Relaxed structures: P-3m1 La2O2Se(01-11) on Fm-3m Xe(100)

5 cells of La2O2Se(01-11) on 8 of Xe(100), with [10-1-1] along [01-3]; the film is strained by −2.9% and −5.0% in the plane and +3.1% along its normal. The learned potential PET-MAD placed the film on the substrate, for up to three pairs of terminations. DFT then relaxed up to 6 Å on each side of the interface, with the rest of the substrate held and the rest of the film rigid, and the same atoms of each slab alone.

The interface (60 La, 60 O, 30 Se and 48 Xe atoms), relaxed in r2SCAN+rVV10:
198
Lattice="4.3282 8.6563 0 -12.9845 8.6563 0 0 0 50.4" pbc="T T F"
Xe -2.187 2.17 6.896
Xe -6.515 6.498 6.896
Xe -2.187 6.498 6.896
Xe 2.141 6.498 6.896
Xe -10.844 10.826 6.896
Xe -6.515 10.826 6.896
Xe -2.187 10.826 6.896
Xe -6.515 15.155 6.896
Xe -4.339 4.323 10.054
Xe -0.011 4.323 10.054
Xe -8.668 8.651 10.054
Xe -4.339 8.651 10.054
Xe -0.011 8.651 10.054
Xe 4.317 8.651 10.054
Xe -8.668 12.979 10.054
Xe -4.339 12.979 10.054
Xe -2.164 2.164 13.174
Xe -6.492 6.492 13.174
Xe -2.164 6.492 13.174
Xe 2.164 6.492 13.174
Xe -10.82 10.82 13.174
Xe -6.492 10.82 13.174
Xe -2.164 10.82 13.174
Xe -6.492 15.149 13.174
Xe 0 0 16.235
Xe -4.328 4.328 16.235
Xe 0 4.328 16.235
Xe -8.656 8.656 16.235
Xe -4.328 8.656 16.235
Xe 0 8.656 16.235
Xe -8.656 12.985 16.235
Xe -4.328 12.985 16.235
Xe -6.461 6.53 19.23
Xe -10.789 10.842 19.204
Xe -2.215 6.405 19.307
Xe -6.452 15.204 19.338
Xe -2.086 2.152 19.369
Xe 2.159 6.469 19.41
Xe -2.147 10.763 19.517
Xe -6.485 10.864 19.588
Xe 0.67 4.08 22.628
Xe -3.839 13.434 22.555
Xe -0.659 8.153 22.698
Xe -9.488 9.049 22.689
Xe -3.723 4.08 22.817
Xe -5.068 8.31 22.825
Xe 3.453 8.726 22.823
Xe -8.115 13.411 22.802
O 0.482 1.669 25.706
O -1.264 5.128 25.687
O -2.98 8.595 25.707
O -4.733 12.033 25.697
O -6.454 15.505 25.675
La 0.592 3.89 26.34
Se -5.956 4.946 26.286
Se 1.844 6.674 26.26
La -1.133 7.348 26.339
Se -7.682 8.395 26.321
La -10.659 9.074 26.337
Se 0.112 10.139 26.3
La -2.87 10.812 26.349
Se -9.421 11.855 26.324
La -4.607 14.267 26.331
La -3.068 4.223 26.74
La -4.794 7.683 26.749
La 2.996 9.415 26.745
La -8.262 14.604 26.733
La -6.533 11.139 26.76
O -1.259 2.964 27.581
O -2.988 6.424 27.584
O -4.718 9.884 27.591
O -6.453 13.35 27.579
O -8.181 16.803 27.576
O 1.077 4.133 28.735
O -8.445 5.857 28.728
O -0.648 7.591 28.733
O -10.177 9.318 28.734
O -2.383 11.056 28.733
La -6.612 4.615 29.568
La 1.18 6.344 29.57
La -8.344 8.073 29.567
La -0.55 9.807 29.569
La -10.076 11.536 29.567
Se -3.705 3.903 29.771
Se -5.434 7.364 29.773
Se 2.356 9.096 29.768
Se -7.167 10.826 29.777
Se -8.899 14.288 29.767
La -0.786 3.197 29.918
La -2.515 6.659 29.919
La -12.038 8.388 29.917
La -4.247 10.121 29.924
La -5.98 13.584 29.917
O -0.667 5.419 30.743
O -10.19 7.147 30.742
O -2.397 8.881 30.742
O -11.923 10.61 30.741
O -4.13 12.344 30.742
O -6.175 4.837 32.026
O 1.616 6.568 32.026
O -7.906 8.3 32.026
O -0.115 10.031 32.026
O -9.637 11.762 32.026
La -4.348 3.589 32.87
La -6.079 7.051 32.87
La 1.712 8.783 32.87
La -7.81 10.514 32.87
La -9.541 13.977 32.87
Se -1.437 2.873 33.011
Se -3.168 6.335 33.011
Se -4.899 9.798 33.011
Se -6.63 13.26 33.011
Se -8.362 16.723 33.011
La -0.255 5.614 33.153
La -9.777 7.345 33.153
La -1.987 9.076 33.153
La -11.509 10.807 33.153
La -3.718 12.539 33.153
O 1.571 4.365 34
O -7.95 6.096 34
O -0.16 7.828 34
O -9.682 9.559 34
O -1.891 11.29 34
O -3.954 3.784 35.289
O -5.685 7.246 35.289
O 2.106 8.977 35.289
O -7.416 10.709 35.289
O -9.148 14.171 35.289
La -2.127 2.535 36.133
La -3.858 5.998 36.133
La -5.589 9.46 36.133
La -7.321 12.923 36.133
La -9.052 16.385 36.133
Se 0.784 1.819 36.274
Se -0.947 5.282 36.274
Se -10.469 7.013 36.274
Se -2.678 8.744 36.274
Se -4.41 12.207 36.274
La 1.965 4.56 36.416
La -7.556 6.291 36.416
La 0.234 8.023 36.416
La -9.288 9.754 36.416
La -1.497 11.485 36.416
O -5.73 5.043 37.263
O 2.061 6.774 37.263
O -7.461 8.505 37.263
O 0.33 10.237 37.263
O -9.192 11.968 37.263
O -1.733 2.73 38.552
O -3.464 6.192 38.552
O -5.195 9.655 38.552
O -6.927 13.117 38.552
O -8.658 16.58 38.552
La 0.11 1.484 39.347
La -1.621 4.947 39.347
La -3.352 8.409 39.347
La -5.083 11.872 39.347
La -6.815 15.335 39.347
Se 1.302 4.245 39.494
Se -8.22 5.976 39.494
Se -0.429 7.707 39.494
Se -9.951 9.439 39.494
Se -2.16 11.17 39.494
La -5.318 5.261 39.688
La 2.473 6.992 39.688
La -7.049 8.723 39.688
La 0.741 10.454 39.688
La -8.781 12.186 39.688
O -3.494 4.008 40.53
O -5.225 7.471 40.53
O 2.566 9.202 40.53
O -6.956 10.934 40.53
O -8.688 14.396 40.53
O 0.568 1.708 41.66
O -1.163 5.171 41.66
O -2.894 8.634 41.66
O -4.626 12.096 41.66
O -6.357 15.559 41.66
La 0.64 3.91 42.491
La -1.091 7.372 42.491
La -10.613 9.104 42.491
La -2.822 10.835 42.491
La -4.553 14.298 42.491
La -3.028 4.239 42.91
La -4.759 7.702 42.91
La 3.032 9.433 42.91
La -6.49 11.164 42.91
La -8.221 14.627 42.91
Se -6.014 4.913 43.004
Se 1.776 6.644 43.004
Se -7.745 8.375 43.004
Se 0.045 10.107 43.004
Se -9.477 11.838 43.004
O -1.172 3 43.533
O -2.903 6.463 43.533
O -4.634 9.925 43.533
O -6.366 13.388 43.533
O -8.097 16.85 43.533

The strained slab of P-3m1 La2O2Se(01-11) alone (60 La, 60 O and 30 Se atoms), relaxed in r2SCAN+rVV10:
150
Lattice="4.3282 8.6563 0 -12.9845 8.6563 0 0 0 32" pbc="T T F"
O 0.448 1.654 7.055
O -1.283 5.116 7.055
O -3.015 8.579 7.055
O -4.746 12.041 7.055
O -6.477 15.504 7.055
Se 1.82 6.668 7.649
Se -7.701 8.399 7.649
Se 0.089 10.13 7.65
La 0.57 3.879 7.697
Se -5.97 4.937 7.65
La -1.161 7.341 7.697
La -10.683 9.072 7.697
La -2.892 10.804 7.697
Se -9.433 11.862 7.651
La -4.624 14.266 7.697
La -3.087 4.214 8.114
La -4.819 7.676 8.114
La 2.972 9.408 8.114
La -6.55 11.139 8.114
La -8.281 14.601 8.114
O -1.275 2.956 8.946
O -3.006 6.418 8.946
O -4.738 9.881 8.946
O -6.469 13.343 8.946
O -8.2 16.806 8.946
O 1.06 4.123 10.089
O -8.462 5.854 10.089
O -0.672 7.585 10.089
O -10.193 9.316 10.089
O -2.403 11.048 10.089
La -6.631 4.606 10.927
La 1.159 6.338 10.927
La -8.362 8.069 10.927
La -0.572 9.8 10.927
La -10.094 11.531 10.927
Se -3.724 3.895 11.131
Se -5.455 7.358 11.131
Se 2.335 9.089 11.131
Se -7.187 10.821 11.131
Se -8.918 14.283 11.131
La -0.805 3.19 11.28
La -2.536 6.652 11.28
La -12.058 8.383 11.28
La -4.267 10.115 11.28
La -5.998 13.577 11.28
O -0.688 5.411 12.095
O -10.21 7.142 12.095
O -2.42 8.873 12.095
O -11.942 10.605 12.095
O -4.151 12.336 12.095
O -6.203 4.826 13.379
O 1.588 6.558 13.379
O -7.934 8.289 13.379
O -0.143 10.02 13.379
O -9.665 11.751 13.379
La -4.376 3.578 14.223
La -6.107 7.04 14.223
La 1.684 8.772 14.223
La -7.838 10.503 14.223
La -9.569 13.966 14.223
Se -1.465 2.862 14.364
Se -3.196 6.324 14.364
Se -4.927 9.787 14.364
Se -6.658 13.249 14.364
Se -8.39 16.712 14.364
La -0.283 5.603 14.506
La -9.805 7.334 14.506
La -2.015 9.065 14.506
La -11.537 10.796 14.506
La -3.746 12.528 14.506
O 1.543 4.354 15.353
O -7.979 6.086 15.353
O -0.188 7.817 15.353
O -9.71 9.548 15.353
O -1.919 11.279 15.353
O -3.982 3.773 16.642
O -5.713 7.235 16.642
O 2.078 8.966 16.642
O -7.444 10.698 16.642
O -9.176 14.16 16.642
La -2.155 2.524 17.486
La -3.886 5.987 17.486
La -5.617 9.449 17.486
La -7.349 12.912 17.486
La -9.08 16.375 17.486
Se 0.756 1.808 17.627
Se -0.975 5.271 17.627
Se -10.497 7.002 17.627
Se -2.706 8.733 17.627
Se -4.438 12.196 17.627
La 1.938 4.549 17.769
La -7.584 6.28 17.769
La 0.206 8.012 17.769
La -9.316 9.743 17.769
La -1.525 11.474 17.769
O -5.758 5.032 18.616
O 2.033 6.763 18.616
O -7.489 8.495 18.616
O 0.302 10.226 18.616
O -9.22 11.957 18.616
O -1.761 2.719 19.905
O -3.492 6.181 19.905
O -5.223 9.644 19.905
O -6.955 13.107 19.905
O -8.686 16.569 19.905
La 0.082 1.474 20.7
La -1.649 4.936 20.7
La -3.38 8.399 20.7
La -5.111 11.861 20.7
La -6.843 15.324 20.7
Se 1.274 4.234 20.846
Se -8.248 5.965 20.846
Se -0.457 7.696 20.846
Se -9.979 9.428 20.846
Se -2.188 11.159 20.846
La -5.346 5.25 21.041
La 2.445 6.981 21.041
La -7.077 8.712 21.041
La 0.713 10.444 21.041
La -8.809 12.175 21.041
O -3.522 3.998 21.883
O -5.253 7.46 21.883
O 2.538 9.191 21.883
O -6.984 10.923 21.883
O -8.716 14.385 21.883
O 0.54 1.698 23.013
O -1.191 5.16 23.013
O -2.922 8.623 23.013
O -4.654 12.085 23.013
O -6.385 15.548 23.013
La 0.612 3.899 23.844
La -1.119 7.362 23.844
La -10.641 9.093 23.844
La -2.85 10.824 23.844
La -4.581 14.287 23.844
La -3.056 4.228 24.263
La -4.787 7.691 24.263
La 3.004 9.422 24.263
La -6.518 11.153 24.263
La -8.249 14.616 24.263
Se -6.042 4.902 24.357
Se 1.748 6.633 24.357
Se -7.773 8.364 24.357
Se 0.017 10.096 24.357
Se -9.505 11.827 24.357
O -1.2 2.989 24.886
O -2.931 6.452 24.886
O -4.662 9.914 24.886
O -6.394 13.377 24.886
O -8.125 16.839 24.886
